Relaxed crystal structures

AgS2O7 (C2/c), relaxed in r2SCAN:
{"group": "C2/c", "cell": {"a": 6.977, "b": 9.331, "c": 10.173, "beta": 114.37}, "sites": [["Ag", "4a", 0, 0, 0], ["S", "8f", 0.2252, 0.1492, 0.3065], ["O", "4e", 0, 0.2354, 0.25], ["O", "8f", 0.2482, 0.108, 0.1744], ["O", "8f", 0.2013, 0.0229, 0.3837], ["O", "8f", 0.3745, 0.254, 0.3899]]}

AgS3O10 (C2/c), relaxed in r2SCAN:
{"group": "C2/c", "cell": {"a": 9.4, "b": 4.961, "c": 18.629, "beta": 112.23}, "sites": [["Ag", "4a", 0, 0, 0], ["S", "8f", 0.9211, 0.5047, 0.0974], ["S", "4e", 0, 0.7312, 0.25], ["O", "8f", 0.7787, 0.3759, 0.0871], ["O", "8f", 0.0277, 0.3567, 0.0722], ["O", "8f", -0.0953, 0.7871, 0.0724], ["O", "8f", 1.0238, 0.5125, 0.1913], ["O", "8f", 0.1419, 0.8657, 0.2859]]}

Ag2O(SO4)2 (I41md), relaxed in r2SCAN:
{"group": "I4_1md", "cell": {"a": 13.972, "c": 4.761}, "sites": [["Ag", "8b", 0, 0.1038, 0], ["S", "8b", 0, 0.307, 0.1614], ["O", "4a", 0, 0, 0.7348], ["O", "8b", 0, 0.2101, 0.2991], ["O", "8b", 0, 0.2972, 0.8616], ["O", "16c", 0.0888, 0.3548, 0.2779]]}

AgSO4 (Pnma), relaxed in r2SCAN:
{"group": "Pnma", "cell": {"a": 8.716, "b": 7.282, "c": 5.1}, "sites": [["Ag", "4a", 0, 0, 0], ["S", "4c", 0.1888, 0.25, 0.4611], ["O", "4c", 0.1419, 0.25, 0.7342], ["O", "4c", 0.3653, 0.25, 0.4435], ["O", "8d", 0.1409, 0.0796, 0.3289]]}

AgSO4 (P21/m), relaxed in r2SCAN:
{"group": "P2_1/m", "cell": {"a": 4.651, "b": 7.385, "c": 4.999, "beta": 112.74}, "sites": [["Ag", "2a", 0, 0, 0], ["S", "2e", 0.3822, 0.25, 0.675], ["O", "2e", 0.3552, 0.25, 0.3754], ["O", "2e", 0.7284, 0.25, 0.881], ["O", "4f", 0.2488, 0.0821, 0.737]]}

AgSO4 (C2/c), relaxed in r2SCAN:
{"group": "C2/c", "cell": {"a": 13.018, "b": 13.776, "c": 9.508, "beta": 132.3}, "sites": [["Ag", "4a", 0, 0, 0], ["Ag", "4b", 0, 0.5, 0], ["Ag", "4c", 0.25, 0.25, 0], ["Ag", "4d", 0.25, 0.25, 0.5], ["S", "8f", 0.0285, 0.2355, 0.0557], ["S", "8f", 0.2292, 0.4763, 0.9598], ["O", "8f", 0.0589, 0.2618, 0.9362], ["O", "8f", 0.0838, 0.1377, 0.142], ["O", "8f", 0.0947, 0.3051, 0.2153], ["O", "8f", 0.1243, 0.2415, 0.5732], ["O", "8f", 0.133, 0.4281, 0.7717], ["O", "8f", 0.1548, 0.4589, 0.4902], ["O", "8f", 0.1697, 0.0401, 0.5197], ["O", "8f", 0.1965, 0.1019, 0.8943]]}
